Relaxed structures from a DFT study of Si in place of Hf at the 180° domain wall on (010) in polar orthorhombic (Pca21) HfO2

They can include metastable forms and reference structures, such as a clean host or a free molecule. Learned potentials proposed many of the starting structures, and made any amorphous part.

The defect with the wall at one place (Hf55O112Si), relaxed in r2SCAN+rVV10:
168
Lattice="5.0433 5.2312 0 -5.0433 5.2312 0 0.0001 0.0002 35.0619" pbc="T T T"
O -1.232 1.377 0.225
O -3.753 6.487 0.224
O 1.291 6.487 0.225
O -1.232 6.608 0.225
Hf 0.074 2.803 1.149
Hf -2.448 5.058 1.148
Hf 2.595 5.058 1.148
Hf 0.074 8.034 1.149
O -3.094 3.29 2.119
O 1.949 3.29 2.119
O -0.573 4.569 2.119
O -0.573 9.8 2.119
O -0.549 1.948 2.886
O -3.071 5.908 2.885
O 1.972 5.908 2.885
O -0.549 7.179 2.886
Hf 0.123 0.176 3.841
Hf 0.123 5.407 3.841
Hf -2.399 7.678 3.84
Hf 2.644 7.678 3.84
O -1.134 3.848 4.809
O -3.656 4.003 4.81
O 1.388 4.003 4.809
O -1.133 9.079 4.81
O -1.131 1.232 5.222
O -1.131 6.463 5.222
O -3.652 6.619 5.222
O 1.391 6.619 5.223
Hf 0.134 2.788 6.177
Hf -2.387 5.06 6.176
Hf 2.656 5.06 6.177
Hf 0.134 8.02 6.178
O -3.068 3.302 7.168
O 1.975 3.302 7.166
O -0.546 4.545 7.165
O -0.548 9.775 7.168
O -0.531 1.926 7.892
O -3.052 5.919 7.892
O 1.99 5.917 7.893
O -0.53 7.157 7.893
Hf -2.357 2.445 8.868
Hf -4.877 5.398 8.867
Hf 0.165 5.396 8.868
Hf -2.357 7.676 8.866
O -1.088 3.834 9.839
O -3.612 4.007 9.844
O 1.434 4.002 9.843
O -1.087 9.066 9.848
O -1.084 1.217 10.247
O -1.084 6.454 10.245
O -3.606 6.62 10.244
O 1.437 6.616 10.247
Hf 0.179 2.78 11.211
Hf 2.701 5.049 11.205
Hf -2.341 5.059 11.209
Hf 0.182 8.011 11.207
O -3.019 3.296 12.188
O 2.014 3.297 12.208
O -0.5 4.544 12.186
O -0.52 9.755 12.223
O -0.499 1.91 12.916
O -3.012 5.925 12.919
O 2.034 5.911 12.918
O -0.481 7.162 12.925
Hf -2.327 2.429 13.886
Hf -4.836 5.4 13.9
Hf 0.217 5.383 13.891
Hf -2.296 7.684 13.912
O -1.033 3.805 14.834
O -3.567 3.992 14.83
O 1.48 4.006 14.88
O -1.03 9.062 14.982
O -1.038 6.425 15.249
O -1.043 1.212 15.295
O -3.566 6.616 15.256
O 1.472 6.605 15.278
Hf -2.286 5.014 16.15
Hf 0.212 2.758 16.255
Hf 2.73 5.08 16.27
Hf 0.242 8.005 16.301
O -2.911 3.237 17.142
O 2.051 3.299 17.177
O -0.491 4.483 17.188
O -0.298 9.825 17.398
O -3.018 5.869 17.865
O 1.941 5.899 17.924
O -0.603 7.163 17.911
O -0.351 1.739 18.035
Si -4.494 5.503 18.584
Hf 0.011 5.424 18.919
Hf 2.622 7.601 18.939
Hf -2.467 7.736 18.938
O -3.894 4.159 19.636
O -1.287 3.9 19.786
O 1.239 4.011 19.826
O 1.164 1.313 20.05
O -1.339 9.024 19.953
O 1.22 6.663 20.204
O -1.295 6.47 20.26
O 3.697 6.618 20.434
Hf -0.025 2.807 21.193
Hf -2.582 5.081 21.154
Hf 2.568 5.082 21.177
Hf -0.025 8.07 21.187
O -3.189 3.313 22.074
O 1.841 3.276 22.143
O -0.702 4.574 22.137
O 4.388 4.593 22.188
O -3.209 5.933 22.881
O 1.855 5.922 22.911
O -0.67 7.203 22.907
O -0.64 2.002 22.978
Hf -0.012 0.214 23.896
Hf -0.013 5.427 23.852
Hf -2.536 7.695 23.867
Hf 2.513 7.69 23.85
O 1.218 3.891 24.807
O -1.304 4.005 24.811
O 3.739 4.004 24.817
O 1.224 9.119 24.788
O -1.27 6.498 25.246
O 1.248 6.622 25.248
O 1.256 1.388 25.26
O 3.757 6.509 25.272
Hf -0.046 2.817 26.183
Hf -2.559 5.071 26.185
Hf 2.471 5.074 26.188
Hf -0.042 8.043 26.179
O 0.614 9.812 27.14
O -1.907 3.305 27.153
O 3.135 3.301 27.15
O 0.61 4.581 27.15
O 0.609 1.966 27.92
O -1.907 5.916 27.92
O 3.13 5.912 27.926
O 0.613 7.198 27.919
Hf -0.041 0.192 28.873
Hf -0.041 5.426 28.879
Hf -2.563 7.687 28.875
Hf 2.481 7.686 28.877
O 1.231 3.869 29.835
O -1.29 4.009 29.836
O 3.753 4.008 29.836
O 1.23 9.101 29.833
O -1.293 1.395 30.259
O -3.816 6.48 30.257
O 1.228 6.482 30.26
O -1.295 6.627 30.259
Hf -0.026 2.802 31.208
Hf -2.549 5.072 31.207
Hf 2.496 5.071 31.207
Hf -0.026 8.035 31.208
O -1.879 3.301 32.173
O 3.164 3.301 32.173
O -4.399 4.571 32.174
O 0.644 4.571 32.174
O 0.659 1.962 32.944
O -1.862 5.908 32.943
O 3.181 5.908 32.944
O 0.658 7.193 32.944
Hf 0.015 0.191 33.901
Hf 0.015 5.423 33.901
Hf -2.507 7.676 33.9
Hf 2.536 7.676 33.9
O -1.203 3.873 34.835
O -3.725 3.992 34.836
O 1.318 3.992 34.836
O -1.203 9.104 34.835
